Relaxed structures from a DFT study of these cases:
- solid Ga2(C11H19N2)(OMe)(Me)4 (C11H19N2 has SMILES CC(C)(C)c1cc(C(C)(C)C)[n-]n1); molecular crystal, 4 formula units per primitive cell
- gaseous Ga2(C11H19N2)(OMe)(Me)4 (C11H19N2 has SMILES CC(C)(C)c1cc(C(C)(C)C)[n-]n1); 4 formula units per primitive cell

They can include metastable forms, forms that only their symmetry keeps from distorting, and reference structures, such as a clean host or a free molecule. Many lattices were held, and may come from another functional.

The crystal (Ga2C16H34N2O), relaxed in rev-vdW-DF2 with the lattice free:
{"group": "P2_1/c", "cell": {"a": 12.23, "b": 9.054, "c": 18.161, "beta": 108.27}, "sites": [["C", "4e", 0.0212, 0.6488, 0.848], ["C", "4e", 0.0498, 0.6932, 0.0598], ["C", "4e", 0.1024, 0.0701, 0.2984], ["C", "4e", 0.1324, 0.5769, 0.8421], ["C", "4e", 0.1565, 0.0804, 0.0968], ["C", "4e", 0.176, 0.092, 0.9142], ["C", "4e", 0.1854, 0.6799, 0.7948], ["C", "4e", 0.2159, 0.5576, 0.9231], ["C", "4e", 0.2907, 0.0879, 0.719], ["C", "4e", 0.302, 0.6565, 0.9627], ["C", "4e", 0.3535, 0.5964, 0.0363], ["C", "4e", 0.3941, 0.7471, 0.6547], ["C", "4e", 0.4399, 0.1706, 0.1299], ["C", "4e", 0.4487, 0.6658, 0.102], ["C", "4e", 0.4663, 0.051, 0.3498], ["C", "4e", 0.4823, 0.2272, 0.9323], ["Ga", "4e", 0.115, 0.2401, 0.4597], ["Ga", "4e", 0.3214, 0.1797, 0.6284], ["H", "4e", 0.0191, 0.0817, 0.6172], ["H", "4e", 0.0397, 0.7415, 0.3752], ["H", "4e", 0.0415, 0.1622, 0.7103], ["H", "4e", 0.0488, 0.049, 0.2381], ["H", "4e", 0.0515, 0.1431, 0.3237], ["H", "4e", 0.0623, 0.5825, 0.0389], ["H", "4e", 0.0637, 0.0537, 0.0772], ["H", "4e", 0.0859, 0.7268, 0.5279], ["H", "4e", 0.101, 0.7008, 0.1215], ["H", "4e", 0.1241, 0.6923, 0.7359], ["H", "4e", 0.1369, 0.5124, 0.4248], ["H", "4e", 0.1577, 0.1032, 0.8511], ["H", "4e", 0.1804, 0.1301, 0.2975], ["H", "4e", 0.1878, 0.0736, 0.1607], ["H", "4e", 0.2021, 0.5033, 0.5732], ["H", "4e", 0.2027, 0.7089, 0.3205], ["H", "4e", 0.2217, 0.0052, 0.6995], ["H", "4e", 0.2607, 0.1743, 0.7509], ["H", "4e", 0.2664, 0.635, 0.7896], ["H", "4e", 0.27, 0.0826, 0.9409], ["H", "4e", 0.3247, 0.7409, 0.4403], ["H", "4e", 0.3376, 0.6592, 0.6216], ["H", "4e", 0.3425, 0.6806, 0.1796], ["H", "4e", 0.3665, 0.0349, 0.7599], ["H", "4e", 0.3938, 0.1088, 0.3077], ["H", "4e", 0.4139, 0.1748, 0.885], ["H", "4e", 0.4201, 0.1164, 0.0729], ["H", "4e", 0.4316, 0.5186, 0.8869], ["H", "4e", 0.4419, 0.0851, 0.1734], ["H", "4e", 0.4419, 0.2136, 0.4701], ["H", "4e", 0.4621, 0.6956, 0.7027], ["H", "4e", 0.4632, 0.6382, 0.5338], ["H", "4e", 0.4734, 0.719, 0.3557], ["H", "4e", 0.495, 0.0206, 0.6844], ["N", "4e", 0.2155, 0.0575, 0.471], ["N", "4e", 0.3006, 0.0333, 0.5408], ["O", "4e", 0.174, 0.226, 0.0722]]}

A free molecule (16 C, 2 Ga, 34 H, 2 N and 1 O atoms), relaxed in rev-vdW-DF2:
55
pbc="F F F"
H -3.178 -0.495 -0.484
H 4.595 -0.59 0.405
H 4.244 1.005 1.147
H 4.524 0.87 -0.62
H -0.26 1.351 -3.332
H -1.684 2.221 -3.959
H -1.792 0.479 -3.58
H -0.148 3.221 -1.54
H -1.479 3.39 -0.366
H -1.679 3.939 -2.054
H -3.797 0.929 -2.136
H -3.704 2.089 -0.782
H -3.669 2.67 -2.468
H -1.582 -3.647 -0.642
H -0.017 -3.598 0.205
H -1.359 -4.563 0.874
H -3.627 -2.565 0.334
H -3.534 -1.653 1.866
H -3.381 -3.43 1.866
H -1.261 -1.536 3.144
H 0.115 -2.5 2.549
H -1.342 -3.32 3.12
H 1.376 4.016 0.397
H 0.877 2.765 1.567
H 2.605 3.073 1.271
H 2.099 0.946 -3.072
H 1.723 2.694 -3.029
H 3.31 2.115 -2.491
H 2.708 0.403 3.193
H 1.62 -0.832 3.866
H 0.945 0.626 3.091
H 2.301 -3.075 -0.189
H 3.545 -2.823 1.059
H 2.022 -3.62 1.491
C -2.115 -0.344 -0.344
C -1.337 0.686 -0.881
C -1.252 -1.138 0.417
N -0.059 0.517 -0.46
N -0.006 -0.607 0.339
O 2.687 0.141 0.023
C 4.078 0.372 0.256
C -1.352 1.436 -3.26
C -1.239 3.157 -1.415
C -3.333 1.867 -1.794
C -1.105 -3.628 0.35
C -3.127 -2.514 1.313
C -0.982 -2.435 2.572
C -1.797 1.782 -1.823
C -1.599 -2.412 1.163
C 1.615 3.017 0.791
C 2.234 1.876 -2.5
C 1.751 -0.12 3.038
C 2.46 -2.825 0.871
Ga 1.617 1.651 -0.638
Ga 1.741 -1.033 1.283

A free molecule (16 C, 2 Ga, 34 H, 2 N and 1 O atoms), relaxed in rev-vdW-DF2:
55
pbc="F F F"
H 2.717 -0.478 -1.692
H -4.069 1.453 1.803
H -3.009 0.874 3.13
H -4.095 -0.267 2.274
H 2.837 -3.03 -1.423
H 3.579 -3.698 0.053
H 3.881 -2.005 -0.398
H 0.506 -3.776 -0.529
H 0.072 -3.41 1.16
H 1.437 -4.483 0.821
H 3.104 -1.255 1.878
H 1.523 -1.76 2.523
H 2.833 -2.958 2.341
H -0.145 0.859 -3.84
H -1.155 1.856 -2.766
H -0.131 2.637 -3.999
H 2.366 0.848 -3.633
H 3.179 1.855 -2.402
H 2.365 2.62 -3.789
H 1.115 4.062 -2.275
H 1.777 3.299 -0.802
H 0.016 3.431 -1.037
H -0.577 -2.597 3.403
H -0.521 -0.826 3.612
H -2.065 -1.703 3.761
H -2.269 -2.281 -0.989
H -2.277 -3.616 0.198
H -3.58 -2.402 0.211
H -1.203 3.077 2.669
H 0.122 3.551 1.583
H 0.169 1.967 2.401
H -3.154 1.915 -1.516
H -3.604 3.05 -0.222
H -2.356 3.51 -1.395
C 1.795 -0.325 -1.146
C 1.265 -1.148 -0.147
C 0.898 0.737 -1.3
N 0.098 -0.604 0.278
N -0.13 0.556 -0.435
O -2.431 0.336 1.18
C -3.444 0.614 2.148
C 3.119 -2.799 -0.384
C 0.914 -3.577 0.474
C 2.363 -2.07 1.887
C -0.185 1.805 -3.278
C 2.305 1.791 -3.068
C 0.97 3.245 -1.55
C 1.894 -2.391 0.452
C 0.988 1.889 -2.281
C -1.115 -1.659 3.206
C -2.5 -2.55 0.053
C -0.492 2.702 1.916
C -2.76 2.667 -0.817
Ga -1.491 -1.385 1.285
Ga -1.449 1.85 0.412
